Relaxed structures: P-3m1 SrMg2N2(0001) on F-43m BeTe(110)

10 cells of SrMg2N2(0001) on 5 of BeTe(110), with [14-50] along [1-11]; the film is strained by +4.9% and −4.4% in the plane and +0.3% along its normal. The learned potential PET-MAD placed the film on the substrate, for up to three pairs of terminations. DFT then relaxed up to 6 Å on each side of the interface, with the rest of the substrate held and the rest of the film rigid, and the same atoms of each slab alone.

The interface (50 Be, 60 Mg, 60 N, 30 Sr and 50 Te atoms), relaxed in r2SCAN+rVV10:
250
Lattice="-7.983 5.6448 0 -3.9915 -11.2897 0 0 0 51.84" pbc="T T F"
Te -3.986 -9.989 6.682
Te -7.978 -4.344 6.682
Te -3.986 -4.344 6.682
Te -7.978 1.301 6.682
Te -3.986 1.301 6.682
Be -5.982 -8.877 7.323
Be -9.974 -3.232 7.323
Be -5.982 -3.232 7.323
Be -1.99 -3.232 7.323
Be -5.982 2.413 7.323
Be -3.989 -11.277 8.763
Te -9.976 -7.053 8.846
Te -5.985 -7.053 8.846
Be -7.981 -5.632 8.763
Be -3.989 -5.632 8.763
Te -9.976 -1.408 8.846
Te -5.985 -1.408 8.846
Te -1.993 -1.408 8.846
Be -7.981 0.013 8.763
Be -3.989 0.013 8.763
Te -3.99 -9.89 10.81
Be -5.985 -8.478 10.837
Te -7.981 -4.246 10.81
Te -3.989 -4.246 10.81
Be -9.977 -2.833 10.837
Be -5.985 -2.833 10.837
Be -1.994 -2.833 10.837
Te -7.981 1.399 10.81
Te -3.989 1.399 10.81
Be -5.985 2.812 10.837
Te -5.987 -7.056 12.807
Be -7.983 -5.645 12.807
Be -3.991 -5.645 12.807
Te -9.979 -1.411 12.807
Te -5.987 -1.411 12.807
Te -1.996 -1.411 12.807
Be -7.983 0 12.807
Be -3.991 0 12.807
Be 0 0 12.807
Te -5.987 4.234 12.807
Te -3.991 -9.879 14.802
Be -5.987 -8.467 14.802
Te -7.983 -4.234 14.802
Te -3.991 -4.234 14.802
Be -9.979 -2.822 14.802
Be -5.987 -2.822 14.802
Be -1.996 -2.822 14.802
Te -7.983 1.411 14.802
Te -3.991 1.411 14.802
Be -5.987 2.822 14.802
Te -5.987 -7.056 16.798
Be -7.983 -5.645 16.798
Be -3.991 -5.645 16.798
Te -9.979 -1.411 16.798
Te -5.987 -1.411 16.798
Te -1.996 -1.411 16.798
Be -7.983 0 16.798
Be -3.991 0 16.798
Be 0 0 16.798
Te -5.987 4.234 16.798
Te -3.991 -9.879 18.794
Be -5.987 -8.467 18.794
Te -7.983 -4.234 18.794
Te -3.991 -4.234 18.794
Be -9.979 -2.822 18.794
Be -5.987 -2.822 18.794
Be -1.996 -2.822 18.794
Te -7.983 1.411 18.794
Te -3.991 1.411 18.794
Be -5.987 2.822 18.794
Te -5.986 -7.057 20.78
Be -7.987 -5.658 20.764
Be -3.991 -5.649 20.769
Te -9.979 -1.412 20.783
Te -5.989 -1.416 20.787
Te -1.995 -1.415 20.784
Be -7.984 -0.002 20.777
Be -3.992 -0.006 20.772
Te -5.989 4.223 20.784
Be -7.982 5.635 20.763
Te -3.99 -9.859 22.749
Be -5.974 -8.454 22.787
Te -7.992 -4.227 22.758
Te -3.987 -4.222 22.767
Be -9.975 -2.807 22.79
Be -6.001 -2.826 22.79
Be -2.002 -2.804 22.799
Te -7.989 1.423 22.78
Te -3.986 1.436 22.764
Be -5.988 2.826 22.797
Be -7.995 -5.987 24.34
Be -3.973 -5.991 24.341
Be -3.997 -0.348 24.317
Be -7.993 5.309 24.312
Be -7.984 -0.334 24.383
Te -5.981 -7.135 24.847
Te -9.965 -1.536 24.888
Te -5.978 -1.52 24.85
Te -2.009 -1.493 24.874
Te -6.012 4.144 24.863
Mg -5.286 -7.654 27.775
Mg -8.871 -6.522 27.8
Mg -2.486 -5.386 27.761
Mg -6.088 -4.239 27.769
Mg -9.678 -3.111 27.755
Mg -3.25 -1.999 27.759
Mg -6.856 -0.884 27.76
Mg -0.476 0.263 27.816
Mg -4.054 1.4 27.816
Mg -7.633 2.532 27.789
N -3.942 -3.898 28.323
N -8.325 0.616 28.291
N -5.93 -9.547 28.398
N -3.149 -7.265 28.427
N -6.749 -6.138 28.383
N -10.334 -5.016 28.355
N -7.534 -2.758 28.406
N -1.105 -1.636 28.443
N -4.71 -0.508 28.372
N -5.51 2.875 28.451
Sr -3.778 -9.132 30.139
Sr -7.369 -8.005 30.147
Sr -4.585 -5.753 30.118
Sr -8.177 -4.617 30.129
Sr -1.776 -3.496 30.133
Sr -5.377 -2.364 30.126
Sr -8.976 -1.239 30.114
Sr -2.568 -0.117 30.145
Sr -6.159 1.012 30.143
Sr -6.964 4.408 30.149
N -4.381 -10.98 31.934
N -5.182 -7.591 31.924
N -8.773 -6.463 31.931
N -2.383 -5.333 31.922
N -5.978 -4.203 31.922
N -9.572 -3.075 31.921
N -3.184 -1.956 31.92
N -6.773 -0.822 31.922
N -3.984 1.435 31.929
N -7.577 2.56 31.921
Mg -5.87 -9.512 32.484
Mg -3.077 -7.249 32.477
Mg -6.67 -6.12 32.481
Mg -10.262 -4.993 32.486
Mg -3.877 -3.87 32.48
Mg -7.469 -2.736 32.477
Mg -1.08 -1.611 32.482
Mg -4.672 -0.484 32.483
Mg -8.267 0.644 32.482
Mg -5.471 2.906 32.483
Mg -4.363 -10.957 34.135
Mg -5.161 -7.57 34.135
Mg -8.754 -6.441 34.135
Mg -2.367 -5.312 34.135
Mg -5.96 -4.183 34.135
Mg -9.552 -3.054 34.135
Mg -3.166 -1.925 34.135
Mg -6.758 -0.796 34.135
Mg -3.964 1.461 34.135
Mg -7.556 2.591 34.135
N -5.854 -9.49 34.697
N -3.059 -7.232 34.697
N -6.652 -6.103 34.697
N -10.244 -4.974 34.697
N -3.858 -3.845 34.697
N -7.45 -2.716 34.697
N -1.064 -1.587 34.697
N -4.656 -0.458 34.697
N -8.248 0.671 34.697
N -5.454 2.928 34.697
Sr -3.714 -9.1 36.485
Sr -7.307 -7.971 36.485
Sr -4.513 -5.713 36.485
Sr -8.105 -4.584 36.485
Sr -1.719 -3.455 36.485
Sr -5.311 -2.326 36.485
Sr -8.903 -1.198 36.485
Sr -2.517 -0.068 36.485
Sr -6.109 1.06 36.485
Sr -6.908 4.447 36.485
N -4.366 -10.968 38.272
N -5.165 -7.581 38.272
N -8.757 -6.452 38.272
N -2.371 -5.323 38.272
N -5.963 -4.194 38.272
N -9.555 -3.065 38.272
N -3.169 -1.936 38.272
N -6.761 -0.807 38.272
N -3.967 1.451 38.272
N -7.559 2.58 38.272
Mg -5.857 -9.501 38.834
Mg -3.063 -7.243 38.834
Mg -6.656 -6.114 38.834
Mg -10.248 -4.985 38.834
Mg -3.862 -3.856 38.834
Mg -7.454 -2.727 38.834
Mg -1.068 -1.598 38.834
Mg -4.66 -0.469 38.834
Mg -8.252 0.66 38.834
Mg -5.458 2.918 38.834
Mg -4.363 -10.957 40.485
Mg -5.161 -7.57 40.485
Mg -8.754 -6.441 40.485
Mg -2.367 -5.312 40.485
Mg -5.96 -4.183 40.485
Mg -9.552 -3.054 40.485
Mg -3.166 -1.925 40.485
Mg -6.758 -0.796 40.485
Mg -3.964 1.461 40.485
Mg -7.556 2.591 40.485
N -5.847 -9.487 41.038
N -3.053 -7.229 41.038
N -6.645 -6.1 41.038
N -10.238 -4.971 41.038
N -3.851 -3.842 41.038
N -7.444 -2.713 41.038
N -1.057 -1.584 41.038
N -4.65 -0.455 41.038
N -8.242 0.674 41.038
N -5.448 2.932 41.038
Sr -3.66 -9.065 42.836
Sr -7.253 -7.936 42.836
Sr -4.459 -5.678 42.836
Sr -8.051 -4.549 42.836
Sr -1.665 -3.42 42.836
Sr -5.257 -2.291 42.836
Sr -8.85 -1.162 42.836
Sr -2.463 -0.033 42.836
Sr -6.055 1.096 42.836
Sr -6.854 4.482 42.836
N -4.296 -10.927 44.609
N -5.095 -7.54 44.609
N -8.687 -6.411 44.609
N -2.3 -5.282 44.609
N -5.893 -4.153 44.609
N -9.485 -3.024 44.609
N -3.099 -1.895 44.609
N -6.691 -0.766 44.609
N -3.897 1.491 44.609
N -7.489 2.62 44.609
Mg -5.758 -9.438 45.196
Mg -2.964 -7.18 45.196
Mg -6.557 -6.051 45.196
Mg -10.149 -4.922 45.196
Mg -3.763 -3.793 45.196
Mg -7.355 -2.664 45.196
Mg -0.969 -1.535 45.196
Mg -4.561 -0.406 45.196
Mg -8.153 0.723 45.196
Mg -5.359 2.981 45.196

The strained slab of P-3m1 SrMg2N2(0001) alone (60 Mg, 60 N and 30 Sr atoms), relaxed in r2SCAN+rVV10:
150
Lattice="-7.983 5.6448 0 -3.9915 -11.2897 0 0 0 30.72" pbc="T T F"
Mg -5.268 -7.638 6.657
Mg -8.86 -6.509 6.657
Mg -2.475 -5.38 6.657
Mg -6.067 -4.252 6.657
Mg -9.659 -3.122 6.657
Mg -3.272 -1.994 6.657
Mg -6.865 -0.864 6.657
Mg -0.479 0.265 6.657
Mg -4.072 1.393 6.657
Mg -7.663 2.523 6.657
N -5.931 -9.536 7.246
N -3.137 -7.278 7.247
N -6.729 -6.15 7.246
N -10.322 -5.02 7.247
N -3.935 -3.892 7.247
N -7.528 -2.762 7.247
N -1.141 -1.634 7.246
N -4.734 -0.505 7.247
N -8.326 0.625 7.247
N -5.531 2.883 7.247
Sr -3.768 -9.135 9.011
Sr -7.361 -8.007 9.009
Sr -4.568 -5.748 9.011
Sr -8.16 -4.618 9.013
Sr -1.773 -3.49 9.011
Sr -5.366 -2.361 9.01
Sr -8.959 -1.232 9.011
Sr -2.572 -0.104 9.011
Sr -6.164 1.026 9.012
Sr -6.961 4.413 9.012
N -4.379 -10.977 10.797
N -5.177 -7.59 10.797
N -8.77 -6.461 10.797
N -2.383 -5.332 10.797
N -5.976 -4.203 10.797
N -9.568 -3.074 10.797
N -3.182 -1.945 10.797
N -6.774 -0.816 10.797
N -3.98 1.442 10.797
N -7.572 2.571 10.797
Mg -5.868 -9.506 11.359
Mg -3.074 -7.249 11.36
Mg -6.666 -6.12 11.359
Mg -10.258 -4.991 11.36
Mg -3.872 -3.862 11.359
Mg -7.464 -2.733 11.36
Mg -1.078 -1.604 11.36
Mg -4.67 -0.475 11.36
Mg -8.262 0.654 11.36
Mg -5.468 2.912 11.36
Mg -4.359 -10.951 13.01
Mg -5.157 -7.564 13.01
Mg -8.75 -6.435 13.01
Mg -2.363 -5.306 13.01
Mg -5.956 -4.177 13.01
Mg -9.548 -3.048 13.01
Mg -3.162 -1.919 13.01
Mg -6.754 -0.79 13.01
Mg -3.96 1.468 13.01
Mg -7.552 2.597 13.01
N -5.85 -9.484 13.572
N -3.056 -7.226 13.572
N -6.648 -6.097 13.572
N -10.24 -4.968 13.572
N -3.854 -3.839 13.572
N -7.446 -2.71 13.572
N -1.06 -1.581 13.572
N -4.652 -0.452 13.572
N -8.245 0.677 13.572
N -5.45 2.935 13.572
Sr -3.71 -9.094 15.36
Sr -7.303 -7.965 15.36
Sr -4.509 -5.707 15.36
Sr -8.101 -4.578 15.36
Sr -1.715 -3.449 15.36
Sr -5.307 -2.32 15.36
Sr -8.899 -1.191 15.36
Sr -2.513 -0.062 15.36
Sr -6.105 1.067 15.36
Sr -6.904 4.454 15.36
N -4.362 -10.961 17.147
N -5.161 -7.574 17.147
N -8.753 -6.446 17.147
N -2.367 -5.317 17.147
N -5.959 -4.188 17.147
N -9.551 -3.059 17.147
N -3.165 -1.93 17.147
N -6.757 -0.801 17.147
N -3.963 1.457 17.147
N -7.556 2.586 17.147
Mg -5.854 -9.495 17.709
Mg -3.06 -7.237 17.709
Mg -6.652 -6.108 17.709
Mg -10.244 -4.979 17.709
Mg -3.858 -3.85 17.709
Mg -7.45 -2.721 17.709
Mg -1.064 -1.592 17.709
Mg -4.656 -0.463 17.709
Mg -8.248 0.666 17.709
Mg -5.454 2.924 17.709
Mg -4.359 -10.951 19.36
Mg -5.157 -7.564 19.36
Mg -8.75 -6.435 19.36
Mg -2.363 -5.306 19.36
Mg -5.956 -4.177 19.36
Mg -9.548 -3.048 19.36
Mg -3.162 -1.919 19.36
Mg -6.754 -0.79 19.36
Mg -3.96 1.468 19.36
Mg -7.552 2.597 19.36
N -5.843 -9.481 19.913
N -3.049 -7.223 19.913
N -6.642 -6.094 19.913
N -10.234 -4.965 19.913
N -3.848 -3.836 19.913
N -7.44 -2.707 19.913
N -1.054 -1.578 19.913
N -4.646 -0.449 19.913
N -8.238 0.68 19.913
N -5.444 2.938 19.913
Sr -3.657 -9.059 21.712
Sr -7.249 -7.93 21.712
Sr -4.455 -5.672 21.712
Sr -8.047 -4.543 21.712
Sr -1.661 -3.414 21.712
Sr -5.253 -2.285 21.712
Sr -8.846 -1.156 21.712
Sr -2.459 -0.027 21.712
Sr -6.051 1.102 21.712
Sr -6.85 4.489 21.712
N -4.292 -10.921 23.485
N -5.091 -7.534 23.485
N -8.683 -6.405 23.485
N -2.297 -5.276 23.485
N -5.889 -4.147 23.485
N -9.481 -3.018 23.485
N -3.095 -1.889 23.485
N -6.687 -0.76 23.485
N -3.893 1.498 23.485
N -7.485 2.627 23.485
Mg -5.755 -9.432 24.071
Mg -2.961 -7.174 24.071
Mg -6.553 -6.045 24.071
Mg -10.145 -4.916 24.071
Mg -3.759 -3.787 24.071
Mg -7.351 -2.658 24.071
Mg -0.965 -1.529 24.071
Mg -4.557 -0.4 24.071
Mg -8.149 0.729 24.071
Mg -5.355 2.987 24.071
